Relaxed crystal structures

Ca3AuGe3 (C2/m), relaxed in r2SCAN:
{"group": "C2/m", "cell": {"a": 10.723, "b": 4.492, "c": 14.444, "beta": 110.87}, "sites": [["Ca", "4i", 0.0501, 0, 0.3831], ["Ca", "4i", 0.0995, 0, 0.9225], ["Ca", "4i", 0.2464, 0, 0.2273], ["Au", "4i", 0.2404, 0, 0.6153], ["Ge", "4i", 0.3759, 0, 0.4592], ["Ge", "4i", 0.3912, 0, 0.9253], ["Ge", "4i", 0.4631, 0, 0.7738]]}

Ca3AuGe3 (Pmmn), relaxed in r2SCAN:
{"group": "Pmmn", "origin": 2, "cell": {"a": 4.022, "b": 4.518, "c": 18.688}, "sites": [["Ca", "2a", 0.25, 0.25, 0.2489], ["Ca", "2b", 0.25, 0.75, 0.5663], ["Ca", "2b", 0.25, 0.75, 0.932], ["Au", "2a", 0.25, 0.25, 0.6861], ["Ge", "2a", 0.25, 0.25, 0.8186], ["Ge", "2b", 0.25, 0.75, 0.3975], ["Ge", "2b", 0.25, 0.75, 0.0989]]}

Cu4SnGe (Cmcm), relaxed in r2SCAN:
{"group": "Cmcm", "cell": {"a": 3.79, "b": 17.827, "c": 5.113}, "sites": [["Cu", "4a", 0, 0, 0], ["Cu", "4c", 0, 0.4264, 0.25], ["Cu", "8f", 0, 0.1423, 0.5001], ["Sn", "4c", 0, 0.2728, 0.25], ["Ge", "4c", 0, 0.5722, 0.25]]}

Cu4SnGe (Cmcm), relaxed in PBEsol:
{"group": "Cmcm", "cell": {"a": 3.763, "b": 17.757, "c": 5.094}, "sites": [["Cu", "4a", 0, 0, 0], ["Cu", "4c", 0, 0.4269, 0.25], ["Cu", "8f", 0, 0.1421, 0.5005], ["Sn", "4c", 0, 0.2726, 0.25], ["Ge", "4c", 0, 0.5731, 0.25]]}

Pt2Ge3 (P-4c2), relaxed in r2SCAN:
{"group": "P-4c2", "cell": {"a": 6.102, "c": 9.314}, "sites": [["Pt", "2b", 0.5, 0.5, 0.25], ["Pt", "2c", 0, 0, 0], ["Pt", "4i", 0, 0.5, 0.1173], ["Ge", "4e", 0.1735, 0.1735, 0.25], ["Ge", "8j", 0.338, 0.2087, 0.5915]]}

Cu4SnGe (P-6m2), relaxed in r2SCAN:
{"group": "P-6m2", "cell": {"a": 4.322, "c": 5.385}, "sites": [["Cu", "2g", 0, 0, 0.2426], ["Cu", "1e", "2/3", "1/3", 0], ["Cu", "1d", "1/3", "2/3", 0.5], ["Ge", "1c", "1/3", "2/3", 0], ["Sn", "1f", "2/3", "1/3", 0.5]]}

Cu2Ge (P63/mmc), relaxed in r2SCAN:
{"group": "P6_3/mmc", "cell": {"a": 4.177, "c": 5.278}, "sites": [["Cu", "2a", 0, 0, 0], ["Cu", "2c", "1/3", "2/3", 0.25], ["Ge", "2d", "1/3", "2/3", 0.75]]}
